Relaxed surfaces of AgCuSiSe3 (Cc)

Miller indices refer to the conventional cell with roughly a = 6.9 Å, b = 12.2 Å, c = 6.8 Å, beta = 107.5°. A slab's termination, or an adsorbate's site, needn't be the most stable one. Unless it was free, the lattice is the bulk crystal's, which may come from another functional.

A (110) slab (8 Ag, 8 Cu, 24 Se and 8 Si atoms), relaxed in r2SCAN with the first 20 atoms held:
48
Lattice="6.978 0 0 2.4199 13.6066 0 0 0 25.7994" pbc="T T F"
Si 3.672 2.039 10.862
Se 5.882 2.913 10.867
Si 4.882 8.842 10.862
Se 7.092 9.716 10.867
Se 5.089 6.563 11.624
Se 6.299 13.367 11.624
Ag 2.617 5.687 11.999
Ag 3.827 12.49 11.999
Se 2.52 3.09 12.462
Se 3.729 9.894 12.462
Cu 7.232 2.492 12.9
Cu 8.442 9.295 12.9
Se 6.986 0.265 13.73
Se 8.196 7.068 13.73
Cu 5.947 6.229 13.922
Cu 7.157 13.033 13.922
Se 6.152 3.922 14.508
Se 7.362 10.725 14.508
Ag 3.653 3.234 14.885
Ag 4.863 10.038 14.885
Se 4.986 5.206 7.885
Se 6.16 11.668 7.904
Cu 3.387 0.237 8.152
Cu 2.931 4.654 8.721
Se 2.686 2.247 8.812
Se 4.097 8.689 8.777
Cu 4.062 11.025 8.815
Ag 0.446 1.295 9.64
Ag 1.758 8.177 9.64
Se 2.389 12.423 9.609
Se 1.147 5.698 9.716
Si 5.926 5.154 9.849
Si 7.181 11.902 9.911
Se 3.372 0.665 15.429
Se 4.568 7.474 15.425
Si 1.175 0.245 15.648
Si 2.401 6.874 15.642
Se 3.41 11.589 16.445
Si 7.049 3.887 16.604
Se 2.309 4.74 16.598
Si 8.246 10.483 16.587
Ag 5.095 0.185 17.319
Se 0.359 1.586 17.329
Ag 6.271 6.941 17.333
Se 1.562 8.292 17.335
Cu 5.41 11.177 17.394
Se 5.92 4.609 18.325
Se 7.373 11.414 18.454

A (111) slab (6 Ag, 6 Cu, 18 Se and 6 Si atoms), relaxed in r2SCAN with the first 15 atoms held:
36
Lattice="6.978 0 0 -2.3526 10.3823 0 0 0 26.0376" pbc="T T F"
Cu 0.254 7.704 10.935
Se 3.879 4.721 11.368
Se -0.826 9.783 11.494
Ag 1.407 4.194 12.163
Ag 3.653 9.415 12.186
Se 4.672 1.254 12.74
Se 0.008 6.299 12.852
Si 2.462 0.52 13.215
Cu 4.737 5.703 13.472
Se 1.31 2.278 13.975
Se 3.384 7.576 14.06
Si 1.205 7.302 14.48
Cu 6.022 2.018 14.67
Se 0.317 9.416 15.103
Se 4.942 4.097 15.229
Se 2.809 5.514 7.649
Cu 3.279 3.423 8.245
Ag 0.605 5.312 9.03
Se -1.114 7.216 8.967
Se 3.585 1.403 9.158
Si 3.851 6.39 9.479
Ag 6.096 0.044 9.555
Se -0.165 2.953 9.946
Se 2.499 8.12 10.1
Cu 1.421 1.334 10.205
Si 4.694 2.624 10.745
Ag 2.452 3.661 16.087
Ag 4.942 8.436 16.106
Se 1.132 6.001 16.431
Se 6.106 0.429 16.528
Cu 3.766 0.584 16.597
Si -1.073 5.275 16.959
Si 0.343 2.06 17.481
Se 2.472 1.86 18.041
Se 4.741 6.777 18.021
Se -0.67 3.686 18.627
